Relaxed surfaces of SiMg2O4 (Fd-3m)

Miller indices refer to the conventional cell with roughly a = 8.1 Å. A slab's termination, or an adsorbate's site, needn't be the most stable one. Unless it was free, the lattice is the bulk crystal's, which may come from another functional.

A (110) slab (32 Mg, 64 O and 16 Si atoms), relaxed in r2SCAN:
112
Lattice="5.7004 0 0 0 16.1232 0 0 0 25.8539" pbc="T T F"
Mg 1.904 5.553 7.106
O 3.513 4.644 7.174
O 4.929 12.801 7.223
Mg 0.905 13.583 7.181
O 0.444 4.417 7.705
O 2.324 12.295 7.674
O 0.988 15.236 8.045
O 1.722 7.057 8.169
Si 4.6 5.059 8.26
O 4.73 6.678 8.325
Si 3.821 12.986 8.336
O 2.427 2.273 8.474
O 0.341 10.274 8.523
Mg 2.601 0.223 8.6
O 3.359 14.5 8.606
O 5.564 2.182 8.679
Si 1.113 3.204 8.729
Mg 0.269 8.273 8.711
O 2.939 10.085 8.702
Si 1.699 11.13 8.749
Mg 3.095 8.144 8.876
Mg 5.643 0.311 9.004
Mg 3.977 2.366 9.8
O 4.35 4.368 9.778
O 4.187 12.294 9.821
Mg 4.485 10.324 9.916
Mg 1.601 14.417 9.928
O 1.447 4.291 9.98
O 1.44 12.289 9.977
O 4.126 0.305 10.143
Mg 1.439 6.382 10.063
O 4.469 8.34 10.227
O 1.445 0.351 10.272
O 1.521 8.387 10.314
O 5.627 14.458 11.305
Mg 0.034 4.297 11.448
Mg 2.907 4.353 11.422
O 2.998 6.386 11.394
Mg 5.691 12.396 11.382
Si 4.246 15.4 11.44
O 0.099 2.282 11.511
O 2.798 2.312 11.468
O 0.002 6.349 11.465
Si 4.367 7.344 11.522
O 0.123 10.341 11.509
Mg 2.854 12.329 11.469
O 2.916 14.405 11.457
Si 1.445 1.341 11.561
Si 1.484 9.38 11.599
O 2.836 10.325 11.566
O 4.299 0.227 12.806
O 1.451 0.361 12.903
Mg 4.31 2.295 12.851
O 1.489 4.257 12.934
O 4.314 4.38 12.875
Mg 1.5 6.334 12.934
O 4.312 8.281 12.885
Mg 4.315 10.367 12.926
O 4.31 12.456 12.872
Mg 1.428 14.391 12.888
O 1.473 8.41 12.956
O 1.426 12.315 12.975
Si 4.35 5.345 14.237
Si 4.28 13.438 14.21
Mg 0.035 0.322 14.34
Mg 2.869 0.255 14.335
O 2.852 2.309 14.327
Si 1.521 3.309 14.293
O 0.004 6.283 14.291
O 2.994 6.312 14.316
Si 1.395 11.376 14.348
O 2.924 14.37 14.275
O 5.634 14.414 14.281
O 0.147 2.357 14.404
Mg 0.026 8.297 14.373
Mg 2.857 8.378 14.443
O 0.074 10.369 14.351
O 2.779 10.439 14.508
O 4.376 4.344 15.513
O 4.296 12.455 15.506
O 1.628 4.304 15.587
O 1.268 12.405 15.642
Mg 4.291 2.34 15.741
O 4.292 0.255 15.789
Mg 1.648 6.293 15.921
O 4.302 8.26 15.855
Mg 4.458 10.396 15.877
O 1.496 0.336 16.006
O 1.353 8.264 16.005
Mg 1.138 14.454 15.953
Mg 2.79 12.401 16.774
Mg 0.253 4.102 16.941
Si 3.965 15.291 17.044
Mg 3.13 4.231 17.115
O 0.101 6.047 17.131
Si 4.565 7.099 17.082
O 2.715 14.272 17.099
O 0.521 10.48 17.206
Mg 5.456 12.332 17.182
O 3.207 6.238 17.302
O 5.286 14.372 17.294
Si 1.753 1.015 17.528
O 1.887 2.636 17.473
Si 0.986 8.967 17.485
O 4.581 3.01 17.645
O 3.846 11.214 17.738
O 3.303 0.378 18.072
O 5.194 8.269 18.151
O 0.675 0.597 18.621
O 2.098 8.788 18.595
Mg 3.775 9.57 18.621
Mg 4.763 1.498 18.697
